Relaxed structures: Cc Cu2SiSe3(010) on Fd-3m Si(110)

1 cell of Cu2SiSe3(010) on 2 of Si(110), with [001] along [1-1-2]; the film is strained by +0.6% and −1.3% in the plane and +0.1% along its normal. The learned potential PET-MAD placed the film on the substrate, for up to three pairs of terminations. DFT then relaxed up to 6 Å on each side of the interface, with the rest of the substrate held and the rest of the film rigid, and the same atoms of each slab alone.

The interface (16 Cu, 4 H, 24 Se and 56 Si atoms), relaxed in r2SCAN+rVV10:
100
Lattice="3.8403 5.431 0 -3.8403 5.431 0 0 0 60.48" pbc="T T F"
H 0.008 2.223 7.245
H -1.909 4.58 7.245
H 1.932 4.58 7.245
H 0.008 7.654 7.245
Si 0.008 1.355 8.462
Si -1.913 5.451 8.461
Si 1.927 5.451 8.461
Si 0.008 6.786 8.462
Si 0.006 2.723 10.361
Si -1.913 4.077 10.36
Si 1.927 4.077 10.36
Si 0.006 8.154 10.361
Si 0.004 1.359 12.274
Si -1.918 5.435 12.275
Si 1.922 5.435 12.275
Si 0.004 6.79 12.274
Si 0 2.716 14.189
Si -1.92 4.073 14.189
Si 1.92 4.073 14.189
Si 0 8.146 14.189
Si 0 1.358 16.109
Si -1.92 5.431 16.109
Si 1.92 5.431 16.109
Si 0 6.789 16.109
Si 0 2.716 18.029
Si -1.92 4.073 18.029
Si 1.92 4.073 18.029
Si 0 8.146 18.029
Si 0 1.358 19.949
Si -1.92 5.431 19.949
Si 1.92 5.431 19.949
Si 0 6.789 19.949
Si 0 2.716 21.869
Si -1.92 4.073 21.869
Si 1.92 4.073 21.869
Si 0 8.146 21.869
Si 0 1.358 23.789
Si -1.92 5.431 23.789
Si 1.92 5.431 23.789
Si 0 6.789 23.789
Si 0.002 2.712 25.717
Si -1.922 4.068 25.709
Si 1.918 4.074 25.701
Si -0.006 8.145 25.71
Si -0.028 1.342 27.639
Si -1.923 5.442 27.621
Si 1.917 5.389 27.635
Si 0.022 6.771 27.625
Si 0.071 2.801 29.485
Si -1.927 4.077 29.548
Si -0.079 8.227 29.464
Si 1.92 4.202 29.65
Si -1.922 5.543 31.398
Cu 1.922 5.539 31.436
Se 0.04 1.542 31.522
Se -0.041 6.963 31.485
Se -1.924 4.362 33.329
Cu 0.003 8.392 33.394
Cu 0.022 2.984 33.46
Se 1.942 4.386 33.528
Cu -1.861 5.645 35.328
Se -0.043 1.561 35.422
Si 1.79 5.677 35.369
Se 0.032 7.084 35.383
Si -0.117 2.955 37.349
Se 1.876 4.275 37.276
Se -1.859 4.371 37.344
Cu 0.078 8.374 37.374
Se 0.01 1.658 39.189
Cu 1.938 5.688 39.223
Cu -1.906 5.687 39.341
Se 0.01 7.088 39.375
Cu 0.076 2.942 41.19
Se 1.977 4.372 41.219
Si -0.122 8.388 41.213
Se -1.964 4.272 41.285
Se -0.044 6.99 43.128
Se 0.061 1.655 43.196
Si -2.038 5.671 43.201
Cu 1.998 5.659 43.225
Se -1.911 4.374 45.04
Cu 0.018 8.403 45.075
Cu 0.014 2.971 45.193
Se 1.93 4.373 45.226
Cu -1.844 5.658 47.042
Se -0.044 1.557 47.137
Si 1.798 5.672 47.065
Se 0.057 7.088 47.071
Se 1.873 4.282 48.986
Se -1.851 4.366 49.037
Si -0.107 2.938 49.061
Cu 0.085 8.363 49.09
Se 0.021 1.624 50.872
Cu 1.896 5.637 51.019
Se -0.044 7.088 51.103
Cu -1.926 5.505 51.157
Cu -0.01 3.547 52.232
Si 0.021 8.908 52.401
Se 2.001 4.443 53.115
Se -1.976 4.354 53.262

The strained slab of Cc Cu2SiSe3(010) alone (16 Cu, 24 Se and 8 Si atoms), relaxed in r2SCAN+rVV10:
48
Lattice="3.8403 5.431 0 -3.8403 5.431 0 0 0 35.84" pbc="T T F"
Se 0.009 7.003 6.83
Se 0.161 1.757 7.05
Cu 2.002 6.246 7.832
Si -1.823 6.258 7.882
Cu -0.189 8.112 8.91
Se -2.032 4.313 9.005
Cu -0.059 2.956 9.121
Se 1.912 4.357 9.245
Cu -1.844 5.612 10.989
Se -0.045 1.556 11.141
Si 1.806 5.651 11.078
Se 0.049 7.073 11.087
Se 1.873 4.264 12.989
Si -0.12 2.945 13.061
Se -1.862 4.36 13.057
Cu 0.075 8.363 13.086
Se 0.006 1.647 14.901
Cu 1.934 5.677 14.935
Cu -1.91 5.676 15.053
Se 0.007 7.077 15.087
Cu 0.073 2.931 16.903
Se 1.974 4.362 16.931
Si -0.125 8.377 16.926
Se -1.967 4.261 16.997
Se -0.047 6.98 18.84
Se 0.058 1.644 18.908
Cu 1.995 5.648 18.938
Si -2.041 5.66 18.913
Se -1.914 4.363 20.753
Cu 0.014 8.392 20.787
Cu 0.01 2.96 20.905
Se 1.927 4.362 20.939
Se -0.047 1.546 22.849
Cu -1.847 5.647 22.754
Si 1.795 5.662 22.777
Se 0.054 7.077 22.783
Se 1.87 4.271 24.698
Se -1.854 4.355 24.749
Si -0.11 2.927 24.774
Cu 0.082 8.352 24.802
Se 0.017 1.614 26.584
Cu 1.893 5.627 26.731
Se -0.047 7.078 26.816
Cu -1.929 5.494 26.87
Cu -0.013 3.536 27.944
Si 0.018 8.897 28.113
Se 1.998 4.432 28.827
Se -1.979 4.343 28.974
